Relaxed structures: Pm-3m CuAu3(110) on Fm-3m Fe3Si(110)

1 cell of CuAu3(110) on 1 of Fe3Si(110), with [001] along [1-10]; the film is strained by −0.8% and −0.8% in the plane and +1.4% along its normal. The learned potential PET-MAD placed the film on the substrate, for up to three pairs of terminations. DFT then relaxed up to 6 Å on each side of the interface, with the rest of the substrate held and the rest of the film rigid, and the same atoms of each slab alone.

The interface (15 Au, 5 Cu, 18 Fe and 6 Si atoms), relaxed in r2SCAN+rVV10:
44
Lattice="3.9658 0 0 0 5.6085 0 0 0 38.4" pbc="T T F"
Si 1.983 0 6.811
Fe 0 1.402 6.811
Fe 1.983 2.804 6.811
Fe 0 4.206 6.811
Fe 0 0 8.793
Fe 1.983 1.402 8.793
Si 0 2.804 8.793
Fe 1.983 4.206 8.793
Si 1.983 0 10.776
Fe 0 1.402 10.776
Fe 1.983 2.804 10.776
Fe 0 4.206 10.776
Fe 3.965 0.001 12.752
Fe 1.983 1.4 12.765
Si 0 2.805 12.776
Fe 1.983 4.21 12.765
Fe 3.965 1.381 14.747
Fe 1.982 2.806 14.703
Fe 3.965 4.231 14.747
Si 1.982 0.001 14.775
Si 3.962 2.806 16.677
Fe 0.002 0.002 16.752
Fe 1.979 1.506 16.752
Fe 1.979 4.107 16.752
Au 2.011 0.003 18.809
Cu 2.022 2.807 18.884
Au 0.03 1.407 20.168
Au 0.03 4.21 20.168
Cu 2.013 0.005 21.618
Au 2.013 2.81 21.621
Au 0.03 1.407 23.046
Au 0.03 4.213 23.046
Au 2.013 0.005 24.48
Cu 2.013 2.809 24.48
Au 0.03 1.407 25.913
Au 0.03 4.212 25.913
Cu 2.012 0.008 27.342
Au 2.013 2.811 27.358
Au 0.029 1.398 28.753
Au 0.029 4.222 28.753
Au 2.013 0.005 30.255
Cu 2.012 2.812 30.296
Au 0.03 1.46 31.588
Au 0.03 4.161 31.591

The strained slab of Pm-3m CuAu3(110) alone (15 Au and 5 Cu atoms), relaxed in r2SCAN+rVV10:
20
Lattice="3.9658 0 0 0 5.6085 0 0 0 25.92" pbc="T T F"
Au 2.01 5.606 6.635
Cu 2.01 2.798 6.774
Au 0.027 1.415 7.848
Au 0.027 4.185 7.842
Cu 2.009 0.002 9.361
Au 2.01 2.807 9.39
Au 0.028 1.397 10.766
Au 0.028 4.22 10.763
Au 2.011 0.003 12.204
Cu 2.011 2.807 12.204
Au 0.028 1.405 13.638
Au 0.028 4.21 13.638
Cu 2.01 0.006 15.067
Au 2.011 2.809 15.082
Au 0.028 1.396 16.477
Au 0.027 4.22 16.477
Au 2.011 0.003 17.979
Cu 2.01 2.81 18.02
Au 0.028 1.458 19.313
Au 0.028 4.159 19.316

The interface (15 Au, 5 Cu, 18 Fe and 6 Si atoms), relaxed in r2SCAN+rVV10:
44
Lattice="3.9658 0 0 0 5.6085 0 0 0 38.4" pbc="T T F"
Si 1.983 0 6.779
Fe 0 1.402 6.779
Fe 1.983 2.804 6.779
Fe 0 4.206 6.779
Fe 0 0 8.761
Fe 1.983 1.402 8.761
Si 0 2.804 8.761
Fe 1.983 4.206 8.761
Si 1.983 0 10.744
Fe 0 1.402 10.744
Fe 1.983 2.804 10.744
Fe 0 4.206 10.744
Fe 0.004 0.002 12.715
Fe 1.986 1.401 12.731
Si 0.003 2.806 12.741
Fe 1.986 4.209 12.733
Si 1.991 0.004 14.735
Fe 0.009 1.38 14.702
Fe 1.991 2.805 14.688
Fe 0.009 4.236 14.703
Si 0.018 2.81 16.597
Fe 0.012 0.005 16.697
Fe 2.001 1.476 16.742
Fe 2.002 4.147 16.73
Au 1.921 5.601 18.863
Au 1.881 2.846 18.969
Cu 3.886 4.198 20.338
Au 3.889 1.364 20.36
Au 1.908 5.562 21.736
Au 1.909 2.768 21.77
Cu 3.892 1.369 23.178
Au 3.892 4.186 23.184
Au 1.91 2.781 24.608
Au 1.91 5.586 24.608
Au 3.893 1.379 26.042
Cu 3.893 4.184 26.042
Au 1.909 2.772 27.476
Au 1.909 5.592 27.474
Au 3.892 4.183 28.844
Cu 3.89 1.381 28.868
Au 1.908 2.799 30.42
Au 1.909 5.571 30.416
Cu 3.892 4.186 31.476
Au 3.892 1.379 31.642

The strained slab of Pm-3m CuAu3(110) alone (15 Au and 5 Cu atoms), relaxed in r2SCAN+rVV10:
20
Lattice="3.9658 0 0 0 5.6085 0 0 0 25.92" pbc="T T F"
Au 1.914 2.831 6.627
Au 1.914 5.526 6.626
Cu 3.897 4.178 7.913
Au 3.898 1.373 7.957
Au 1.915 2.768 9.44
Au 1.915 5.583 9.438
Cu 3.898 1.372 10.834
Au 3.898 4.176 10.831
Au 1.916 2.774 12.282
Au 1.916 5.578 12.282
Au 3.899 1.372 13.717
Cu 3.899 4.176 13.717
Au 1.915 5.584 15.149
Au 1.915 2.764 15.151
Cu 3.896 1.373 16.543
Au 3.898 4.176 16.519
Au 1.914 2.791 18.095
Au 1.915 5.563 18.091
Cu 3.898 4.178 19.151
Au 3.898 1.372 19.317

The interface (15 Au, 5 Cu, 18 Fe and 6 Si atoms), relaxed in r2SCAN+rVV10:
44
Lattice="3.9658 0 0 0 5.6085 0 0 0 40.32" pbc="T T F"
Si 1.983 0 7.368
Fe 0 1.402 7.368
Fe 1.983 2.804 7.368
Fe 0 4.206 7.368
Fe 0 0 9.351
Fe 1.983 1.402 9.351
Si 0 2.804 9.351
Fe 1.983 4.206 9.351
Si 1.983 0 11.334
Fe 0 1.402 11.334
Fe 1.983 2.804 11.334
Fe 0 4.206 11.334
Fe 0.002 0.003 13.307
Fe 1.984 1.4 13.324
Si 0.001 2.81 13.333
Fe 1.984 4.211 13.327
Si 1.986 0.009 15.338
Fe 0.003 1.375 15.303
Fe 1.986 2.805 15.296
Fe 0.003 4.249 15.303
Si 0.006 2.816 17.151
Fe 0.008 5.6 17.317
Fe 1.99 1.482 17.376
Fe 1.989 4.096 17.358
Au 2.017 5.53 19.397
Au 0.036 2.01 19.473
Cu 0.036 4.392 20.575
Au 2.02 2.786 21.408
Au 2.026 0.087 22.037
Cu 0.043 1.3 23.211
Au 0.043 3.961 23.169
Au 2.027 2.519 24.555
Au 2.027 5.307 24.734
Au 0.045 1.184 26.076
Cu 0.045 3.988 26.076
Au 2.027 2.586 27.511
Au 2.027 5.39 27.511
Cu 0.044 1.235 28.948
Au 0.045 3.945 28.944
Au 2.027 5.504 30.255
Au 2.027 2.668 30.57
Cu 0.046 3.987 31.704
Au 0.045 1.202 31.867
Au 2.029 5.098 32.948

The strained slab of Pm-3m CuAu3(110) alone (15 Au and 5 Cu atoms), relaxed in r2SCAN+rVV10:
20
Lattice="3.9658 0 0 0 5.6085 0 0 0 26.88" pbc="T T F"
Au 2.036 5.182 6.606
Au 0.052 1.258 7.658
Cu 0.053 4.035 7.81
Au 2.036 2.719 8.935
Au 2.035 5.557 9.299
Au 0.053 3.972 10.549
Cu 0.052 1.256 10.564
Au 2.036 2.575 11.96
Au 2.036 5.372 12.05
Au 0.053 1.218 13.425
Cu 0.053 4.022 13.425
Au 2.036 2.62 14.859
Au 2.036 5.424 14.859
Cu 0.052 1.269 16.297
Au 0.054 3.979 16.292
Au 2.035 5.538 17.604
Au 2.036 2.702 17.919
Cu 0.054 4.021 19.052
Au 0.053 1.236 19.215
Au 2.038 5.132 20.296
